Relaxed structures from a DFT study of CH adsorbed on Ni/Si-terminated NiSi(111) precovered with 7.8 Si per nm²

They can include metastable forms and reference structures, such as a clean host or a free molecule. Learned potentials proposed many of the starting structures, and made any amorphous part.

A slab (CHNi42Si57), relaxed in rev-vdW-DF2 with the first 51 atoms held:
101
Lattice="12.2077 0 0 -3.6401 9.4845 0 0 0 25" pbc="T T F"
Si 10.925 0.632 6
Si 5.643 3.794 6
Si 0.36 6.955 6
Ni 10.224 2.833 6.214
Ni 4.942 5.995 6.214
Ni -0.341 9.156 6.214
Si 5.426 0.475 6.349
Si 0.144 3.637 6.349
Si 7.069 6.798 6.349
Si 1.746 1.488 6.425
Si 8.671 4.65 6.425
Si 3.389 7.811 6.425
Ni 3.874 2.291 6.56
Ni -1.409 5.453 6.56
Ni 5.516 8.614 6.56
Si 8.455 1.331 6.774
Si 3.172 4.492 6.774
Si -2.11 7.654 6.774
Ni 6.365 2.25 7.511
Ni 1.083 5.412 7.511
Ni 8.008 8.573 7.511
Ni -0.119 1.743 7.78
Ni 6.806 4.905 7.78
Ni 1.523 8.066 7.78
Si 9.998 2.662 8.517
Si 4.716 5.824 8.517
Si -0.567 8.985 8.517
Ni 2.372 1.702 8.731
Ni 9.297 4.863 8.731
Ni 4.015 8.025 8.731
Si 6.102 0.357 8.942
Si 4.499 2.505 8.866
Si 0.82 3.518 8.942
Si -0.783 5.667 8.866
Si 7.745 6.68 8.942
Si 6.142 8.828 8.866
Ni 8.229 1.16 9.077
Ni 2.947 4.321 9.077
Ni -2.336 7.483 9.077
Si 0.603 0.2 9.291
Si 7.528 3.361 9.291
Si 2.246 6.522 9.291
Ni 10.721 1.119 10.028
Ni 5.438 4.28 10.028
Ni 0.156 7.441 10.028
Ni 4.236 0.612 10.296
Ni -1.046 3.773 10.296
Ni 5.879 6.934 10.296
Si 2.147 1.531 11.033
Si 9.072 4.692 11.033
Si 3.789 7.854 11.033
Ni 6.747 0.581 11.137
Ni 1.457 3.743 11.174
Si 3.569 4.543 11.345
Ni 8.354 6.881 11.294
Si -0.128 5.558 11.436
Si -1.717 7.692 11.408
Si 8.863 1.366 11.458
Si 5.202 2.369 11.531
Si 6.792 8.715 11.465
Ni 0.375 0.042 11.617
Ni 7.321 3.188 11.648
Ni 2.031 6.36 11.605
Si -0.313 2.239 11.755
Si 6.587 5.399 11.837
Si 1.318 8.552 11.75
Ni -0.789 9.453 12.544
Ni 9.774 3.154 12.592
Ni 4.478 6.307 12.591
Ni 3.302 2.541 12.815
Ni -1.996 5.827 12.845
Ni 4.912 8.95 12.874
Si 6.419 0.433 13.34
Si 1.198 3.629 13.421
Ni 0.437 5.777 13.639
Si 8.174 6.713 13.682
Ni 7.366 8.842 13.721
Si 4.177 4.375 13.788
Si 9.691 1.191 14.038
Ni -0.338 1.891 14.008
Ni 5.731 2.534 13.99
Ni 1.159 8.303 13.986
Si -2.718 9.406 13.977
Ni 6.294 5.14 14.105
Si 2.547 6.366 14.052
Si -0.989 7.656 14.115
Si 8.007 3.383 14.158
Si -1.113 4.093 14.26
Si 5.699 7.412 14.444
Si 3.987 0.981 14.479
Si 3.507 8.382 14.985
Si 1.875 2.08 15.07
C 8.62 1.983 15.374
Si -1.971 5.956 15.416
Si 6.98 1.198 15.65
Si 2.567 4.551 15.724
Si 8.008 5.273 15.702
Si 5.01 4.08 16.028
H 9.219 2.342 16.222
Si 4.942 1.784 16.607
Si 6.018 6.182 16.563

A slab (CHNi42Si57), relaxed in rev-vdW-DF2 with the first 51 atoms held:
101
Lattice="12.2077 0 0 -3.6401 9.4845 0 0 0 25" pbc="T T F"
Si 10.925 0.632 6
Si 5.643 3.794 6
Si 0.36 6.955 6
Ni 10.224 2.833 6.214
Ni 4.942 5.995 6.214
Ni -0.341 9.156 6.214
Si 5.426 0.475 6.349
Si 0.144 3.637 6.349
Si 7.069 6.798 6.349
Si 1.746 1.488 6.425
Si 8.671 4.65 6.425
Si 3.389 7.811 6.425
Ni 3.874 2.291 6.56
Ni -1.409 5.453 6.56
Ni 5.516 8.614 6.56
Si 8.455 1.331 6.774
Si 3.172 4.492 6.774
Si -2.11 7.654 6.774
Ni 6.365 2.25 7.511
Ni 1.083 5.412 7.511
Ni 8.008 8.573 7.511
Ni -0.119 1.743 7.78
Ni 6.806 4.905 7.78
Ni 1.523 8.066 7.78
Si 9.998 2.662 8.517
Si 4.716 5.824 8.517
Si -0.567 8.985 8.517
Ni 2.372 1.702 8.731
Ni 9.297 4.863 8.731
Ni 4.015 8.025 8.731
Si 6.102 0.357 8.942
Si 4.499 2.505 8.866
Si 0.82 3.518 8.942
Si -0.783 5.667 8.866
Si 7.745 6.68 8.942
Si 6.142 8.828 8.866
Ni 8.229 1.16 9.077
Ni 2.947 4.321 9.077
Ni -2.336 7.483 9.077
Si 0.603 0.2 9.291
Si 7.528 3.361 9.291
Si 2.246 6.522 9.291
Ni 10.721 1.119 10.028
Ni 5.438 4.28 10.028
Ni 0.156 7.441 10.028
Ni 4.236 0.612 10.296
Ni -1.046 3.773 10.296
Ni 5.879 6.934 10.296
Si 2.147 1.531 11.033
Si 9.072 4.692 11.033
Si 3.789 7.854 11.033
Ni 6.743 0.574 11.163
Ni 1.442 3.744 11.21
Ni 8.339 6.879 11.269
Si 8.873 1.346 11.446
Si 3.575 4.551 11.395
Si -0.141 5.577 11.427
Si -1.724 7.707 11.403
Si 5.162 2.365 11.498
Ni 7.277 3.152 11.519
Si 6.81 8.711 11.463
Ni 0.373 0.042 11.606
Ni 2.03 6.347 11.617
Si -0.314 2.227 11.779
Si 1.329 8.548 11.773
Si 6.558 5.387 11.861
Ni 9.806 3.155 12.581
Ni -0.796 9.464 12.589
Ni 4.447 6.323 12.688
Ni 3.295 2.561 12.832
Ni -2.022 5.848 12.81
Ni 4.94 8.921 12.837
Si 6.486 0.343 13.418
Si 1.098 3.607 13.462
Si 8.097 6.703 13.632
Si 7.905 3.57 13.651
Ni 0.388 5.739 13.652
Ni 7.35 8.901 13.73
Ni 5.849 2.494 13.891
Si 4.246 4.346 13.873
Si 0.914 0.024 13.951
Ni -0.434 1.935 14.043
Ni 1.178 8.267 14.009
Si 9.573 1.233 14.074
Si 2.504 6.248 14.123
Si -0.953 7.616 14.098
Ni 6.383 5.151 14.2
Si -1.3 4.198 14.342
Si 4.067 0.975 14.429
Si 5.821 7.402 14.552
Si 3.608 8.21 14.978
Si 1.988 2.112 15.058
Si 9.619 6.578 15.414
Si 7.694 1.888 15.49
Si 2.663 4.483 15.863
C 9.973 4.739 15.895
Si 8.133 4.226 15.993
Si 5.048 4.079 16.173
Si 5.436 1.722 16.303
Si 6.51 5.912 16.58
H -1.73 4.632 16.868

A slab (CHNi42Si57), relaxed in rev-vdW-DF2 with the first 51 atoms held:
101
Lattice="12.2077 0 0 -3.6401 9.4845 0 0 0 25" pbc="T T F"
Si 10.925 0.632 6
Si 5.643 3.794 6
Si 0.36 6.955 6
Ni 10.224 2.833 6.214
Ni 4.942 5.995 6.214
Ni -0.341 9.156 6.214
Si 5.426 0.475 6.349
Si 0.144 3.637 6.349
Si 7.069 6.798 6.349
Si 1.746 1.488 6.425
Si 8.671 4.65 6.425
Si 3.389 7.811 6.425
Ni 3.874 2.291 6.56
Ni -1.409 5.453 6.56
Ni 5.516 8.614 6.56
Si 8.455 1.331 6.774
Si 3.172 4.492 6.774
Si -2.11 7.654 6.774
Ni 6.365 2.25 7.511
Ni 1.083 5.412 7.511
Ni 8.008 8.573 7.511
Ni -0.119 1.743 7.78
Ni 6.806 4.905 7.78
Ni 1.523 8.066 7.78
Si 9.998 2.662 8.517
Si 4.716 5.824 8.517
Si -0.567 8.985 8.517
Ni 2.372 1.702 8.731
Ni 9.297 4.863 8.731
Ni 4.015 8.025 8.731
Si 6.102 0.357 8.942
Si 4.499 2.505 8.866
Si 0.82 3.518 8.942
Si -0.783 5.667 8.866
Si 7.745 6.68 8.942
Si 6.142 8.828 8.866
Ni 8.229 1.16 9.077
Ni 2.947 4.321 9.077
Ni -2.336 7.483 9.077
Si 0.603 0.2 9.291
Si 7.528 3.361 9.291
Si 2.246 6.522 9.291
Ni 10.721 1.119 10.028
Ni 5.438 4.28 10.028
Ni 0.156 7.441 10.028
Ni 4.236 0.612 10.296
Ni -1.046 3.773 10.296
Ni 5.879 6.934 10.296
Si 2.147 1.531 11.033
Si 9.072 4.692 11.033
Si 3.789 7.854 11.033
Ni 6.738 0.584 11.139
Ni 1.451 3.748 11.155
Ni 8.361 6.889 11.283
Si 8.857 1.365 11.407
Si 3.569 4.54 11.383
Si -0.121 5.565 11.43
Si -1.709 7.726 11.4
Si 6.809 8.719 11.441
Si 5.175 2.374 11.529
Ni 0.378 0.064 11.639
Ni 7.297 3.186 11.611
Ni 2.045 6.355 11.595
Si -0.319 2.243 11.784
Si 6.582 5.41 11.848
Si 1.297 8.539 11.77
Ni 2.839 0.006 12.595
Ni 9.752 3.143 12.601
Ni 4.459 6.308 12.631
Ni 3.274 2.585 12.842
Ni -1.99 5.849 12.827
Ni 4.912 8.953 12.81
Si 6.426 0.422 13.341
Si 1.124 3.639 13.397
Ni 0.439 5.816 13.631
Si 8.188 6.739 13.669
Ni 7.345 8.863 13.675
Ni 5.865 2.567 13.926
Si 7.955 3.526 13.926
Si 4.221 4.375 13.879
Ni -0.559 1.982 14.028
Ni 1.212 8.321 14.035
Si -2.73 9.421 14.047
Si 9.556 1.21 14.059
Ni 6.319 5.244 14.132
Si 2.538 6.332 14.137
Si -0.955 7.68 14.061
Si -1.137 4.156 14.276
Si 4.143 1.046 14.503
Si 5.694 7.47 14.451
Si 3.547 8.436 15.02
Si 2.3 2.443 15.13
C 0.854 1.295 15.316
Si 7.531 1.419 15.401
Si -1.976 6.051 15.393
Si 8.078 5.127 15.733
Si 2.791 4.657 15.953
Si 5.145 4.264 16.162
H 0.468 1.037 16.311
Si 5.435 1.935 16.418
Si 6.236 6.292 16.579

A slab (Ni42Si57), relaxed in rev-vdW-DF2 with the first 51 atoms held:
99
Lattice="12.2077 0 0 -3.6401 9.4845 0 0 0 25" pbc="T T F"
Si 10.925 0.632 6
Si 5.643 3.794 6
Si 0.36 6.955 6
Ni 10.224 2.833 6.214
Ni 4.942 5.995 6.214
Ni -0.341 9.156 6.214
Si 5.426 0.475 6.349
Si 0.144 3.637 6.349
Si 7.069 6.798 6.349
Si 1.746 1.488 6.425
Si 8.671 4.65 6.425
Si 3.389 7.811 6.425
Ni 3.874 2.291 6.56
Ni -1.409 5.453 6.56
Ni 5.516 8.614 6.56
Si 8.455 1.331 6.774
Si 3.172 4.492 6.774
Si -2.11 7.654 6.774
Ni 6.365 2.25 7.511
Ni 1.083 5.412 7.511
Ni 8.008 8.573 7.511
Ni -0.119 1.743 7.78
Ni 6.806 4.905 7.78
Ni 1.523 8.066 7.78
Si 9.998 2.662 8.517
Si 4.716 5.824 8.517
Si -0.567 8.985 8.517
Ni 2.372 1.702 8.731
Ni 9.297 4.863 8.731
Ni 4.015 8.025 8.731
Si 6.102 0.357 8.942
Si 4.499 2.505 8.866
Si 0.82 3.518 8.942
Si -0.783 5.667 8.866
Si 7.745 6.68 8.942
Si 6.142 8.828 8.866
Ni 8.229 1.16 9.077
Ni 2.947 4.321 9.077
Ni -2.336 7.483 9.077
Si 0.603 0.2 9.291
Si 7.528 3.361 9.291
Si 2.246 6.522 9.291
Ni 10.721 1.119 10.028
Ni 5.438 4.28 10.028
Ni 0.156 7.441 10.028
Ni 4.236 0.612 10.296
Ni -1.046 3.773 10.296
Ni 5.879 6.934 10.296
Si 2.147 1.531 11.033
Si 9.072 4.692 11.033
Si 3.789 7.854 11.033
Ni 6.735 0.568 11.181
Ni 1.436 3.739 11.207
Ni 8.341 6.88 11.278
Si 8.865 1.338 11.449
Si 3.563 4.543 11.359
Si -1.718 7.688 11.427
Si 5.164 2.363 11.509
Ni 7.277 3.154 11.524
Si -0.13 5.565 11.455
Si 6.795 8.704 11.494
Ni 0.371 0.024 11.62
Ni 2.032 6.36 11.605
Si -0.32 2.217 11.789
Si 1.315 8.556 11.784
Si 6.581 5.394 11.852
Ni 9.793 3.147 12.548
Ni -0.789 9.472 12.545
Ni 4.486 6.317 12.594
Ni 3.28 2.574 12.813
Ni -2.013 5.819 12.827
Ni 4.918 8.957 12.885
Si 6.449 0.383 13.451
Si 1.164 3.611 13.47
Si 7.895 3.626 13.66
Ni 0.447 5.773 13.664
Si 8.132 6.72 13.657
Si 4.187 4.389 13.813
Ni 7.33 8.895 13.769
Ni 5.821 2.539 13.909
Si 2.578 6.431 14.02
Ni 1.104 8.3 14.011
Si -2.716 9.404 13.972
Si 9.564 1.287 14.115
Ni -0.414 1.917 14.073
Ni 6.3 5.205 14.169
Si -1.157 4.128 14.294
Si -1.031 7.611 14.252
Si 4.037 1 14.424
Si 5.708 7.429 14.507
Si 1.902 2.015 15.072
Si 3.532 8.375 15.136
Si 9.861 5.903 15.328
Si 7.679 2.067 15.534
Si 2.472 4.559 15.665
Si 7.875 4.599 15.929
Si 4.895 4.078 16.096
Si 5.408 1.752 16.311
Si 6.091 6.055 16.582
